Relaxed surfaces of SnO2 (Pbca)

Miller indices refer to the conventional cell with roughly a = 9.6 Å, b = 5.7 Å, c = 5.4 Å. A slab's termination, or an adsorbate's site, needn't be the most stable one. Unless it was free, the lattice is the bulk crystal's, which may come from another functional.

A (210) slab (32 O and 16 Sn atoms), relaxed in r2SCAN:
48
Lattice="5.4818 0 0 0 14.9854 0 0 0 20.5408" pbc="T T F"
O 3.101 2.841 7.157
O 5.122 10.334 7.157
O 0.858 6.616 7.25
O 1.883 14.108 7.25
O 4.593 0.073 7.818
O 3.63 7.565 7.818
O 0.186 3.94 8.031
O 2.555 11.432 8.031
Sn 4.658 2.095 8.06
Sn 4.775 5.821 8.078
Sn 3.564 9.588 8.06
Sn 3.448 13.313 8.078
O 2.974 5.229 8.716
O 5.249 12.722 8.716
O 0.991 1.6 8.798
Sn 2.044 3.381 8.788
O 1.75 9.093 8.798
Sn 0.697 10.874 8.788
Sn 1.921 7.048 8.887
Sn 0.82 14.541 8.887
O 3.698 2.434 9.771
O 0.152 6.408 9.842
O 4.525 9.927 9.771
O 2.588 13.901 9.842
O 2.893 7.276 10.699
O 5.329 14.769 10.699
O 1.784 3.758 10.769
O 0.957 11.251 10.769
O 4.49 4.592 11.742
Sn 4.662 6.637 11.653
O 3.732 12.085 11.742
Sn 3.561 14.13 11.653
O 2.508 0.963 11.825
Sn 3.438 2.811 11.753
O 0.233 8.456 11.825
Sn 4.785 10.304 11.753
Sn 0.707 0.372 12.463
O 5.296 2.252 12.51
Sn 0.823 4.097 12.48
Sn 2.034 7.864 12.463
O 2.927 9.745 12.51
Sn 1.917 11.59 12.48
O 0.889 6.12 12.723
O 1.852 13.612 12.723
O 3.599 7.069 13.291
O 4.624 14.562 13.291
O 2.381 3.351 13.384
O 0.36 10.844 13.384

A (210) slab with OH added as an adsorbate (1 H, 33 O and 16 Sn atoms, net moment 1 μB), relaxed in r2SCAN with the first 24 atoms held:
50
Lattice="5.4818 0 0 0 14.9854 0 0 0 20.5408" pbc="T T F"
O 3.101 2.841 5.907
O 5.122 10.334 5.907
O 0.858 6.616 6
O 1.883 14.108 6
O 4.593 0.073 6.568
O 3.63 7.565 6.568
Sn 4.658 2.095 6.81
O 0.186 3.94 6.781
Sn 4.775 5.821 6.828
Sn 3.564 9.588 6.81
O 2.555 11.432 6.781
Sn 3.448 13.313 6.828
O 0.991 1.6 7.548
Sn 2.044 3.381 7.538
O 2.974 5.229 7.466
O 1.75 9.093 7.548
Sn 0.697 10.874 7.538
O 5.249 12.722 7.466
Sn 1.921 7.048 7.637
Sn 0.82 14.541 7.637
O 3.698 2.434 8.521
O 4.525 9.927 8.521
O 0.152 6.408 8.592
O 2.588 13.901 8.592
O 1.777 3.75 9.549
O 2.886 7.276 9.452
O 0.97 11.236 9.516
O 5.378 14.777 9.498
Sn 4.647 6.635 10.403
Sn 3.59 14.159 10.382
O 2.493 0.957 10.464
Sn 3.419 2.754 10.471
O 4.398 4.595 10.521
Sn 4.793 10.316 10.502
O 3.752 12.095 10.488
O 0.222 8.44 10.595
O 5.248 2.275 11.246
Sn 0.749 4.072 11.215
Sn 2.03 7.876 11.213
Sn 1.933 11.611 11.221
O 2.934 9.747 11.253
Sn 0.747 0.39 11.38
O 0.879 6.077 11.464
O 1.877 13.613 11.487
O 3.579 7.058 12.046
O 0.384 10.837 12.126
O 4.556 14.628 12.061
O 2.337 3.284 12.181
O 1.601 1.327 13.079
H 2.536 1.064 13.155

A (210) slab (32 O and 16 Sn atoms), relaxed in HSE06+D4 with the first 24 atoms held:
48
Lattice="5.4818 0 0 0 14.9854 0 0 0 20.5408" pbc="T T F"
O 3.101 2.841 5.907
O 5.122 10.334 5.907
O 0.858 6.616 6
O 1.883 14.108 6
O 4.593 0.073 6.568
O 3.63 7.565 6.568
Sn 4.658 2.095 6.81
O 0.186 3.94 6.781
Sn 4.775 5.821 6.828
Sn 3.564 9.588 6.81
O 2.555 11.432 6.781
Sn 3.448 13.313 6.828
O 0.991 1.6 7.548
Sn 2.044 3.381 7.538
O 2.974 5.229 7.466
O 1.75 9.093 7.548
Sn 0.697 10.874 7.538
O 5.249 12.722 7.466
Sn 1.921 7.048 7.637
Sn 0.82 14.541 7.637
O 3.698 2.434 8.521
O 4.525 9.927 8.521
O 0.152 6.408 8.592
O 2.588 13.901 8.592
O 2.899 7.273 9.427
O 5.324 14.766 9.427
O 1.792 3.759 9.499
O 0.949 11.252 9.499
Sn 4.663 6.639 10.39
Sn 3.56 14.132 10.39
Sn 3.442 2.814 10.488
O 4.49 4.597 10.482
Sn 4.781 10.307 10.488
O 3.733 12.089 10.482
O 2.513 0.966 10.567
O 0.228 8.459 10.567
Sn 0.709 0.379 11.164
O 5.303 2.258 11.21
Sn 0.824 4.104 11.186
Sn 2.032 7.872 11.164
O 2.919 9.75 11.21
Sn 1.917 11.597 11.186
O 0.895 6.121 11.427
O 1.846 13.614 11.427
O 3.586 7.085 12.001
O 4.637 14.578 12.001
O 2.37 3.362 12.092
O 0.371 10.854 12.092

A (210) slab with OH added as an adsorbate (1 H, 33 O and 16 Sn atoms, net moment 1 μB), relaxed in HSE06+D4 with the first 24 atoms held:
50
Lattice="5.4818 0 0 0 14.9854 0 0 0 20.5408" pbc="T T F"
O 3.101 2.841 5.907
O 5.122 10.334 5.907
O 0.858 6.616 6
O 1.883 14.108 6
O 4.593 0.073 6.568
O 3.63 7.565 6.568
Sn 4.658 2.095 6.81
O 0.186 3.94 6.781
Sn 4.775 5.821 6.828
Sn 3.564 9.588 6.81
O 2.555 11.432 6.781
Sn 3.448 13.313 6.828
O 0.991 1.6 7.548
Sn 2.044 3.381 7.538
O 2.974 5.229 7.466
O 1.75 9.093 7.548
Sn 0.697 10.874 7.538
O 5.249 12.722 7.466
Sn 1.921 7.048 7.637
Sn 0.82 14.541 7.637
O 3.698 2.434 8.521
O 4.525 9.927 8.521
O 0.152 6.408 8.592
O 2.588 13.901 8.592
O 2.891 7.273 9.43
O 1.784 3.75 9.529
O 0.961 11.238 9.497
O 5.377 14.771 9.476
O 2.504 0.957 10.449
Sn 4.647 6.634 10.392
Sn 3.594 14.159 10.366
Sn 3.418 2.757 10.457
O 4.393 4.599 10.513
Sn 4.787 10.32 10.488
O 3.749 12.098 10.474
O 0.216 8.442 10.588
O 5.25 2.279 11.185
Sn 0.744 4.074 11.17
Sn 2.028 7.884 11.165
O 2.925 9.752 11.203
Sn 1.93 11.621 11.178
Sn 0.752 0.397 11.328
O 0.883 6.073 11.417
O 1.878 13.617 11.447
O 3.563 7.072 12.007
O 4.577 14.634 12.02
O 2.309 3.271 12.14
O 0.391 10.851 12.085
O 1.573 1.378 13.027
H 2.502 1.132 13.154
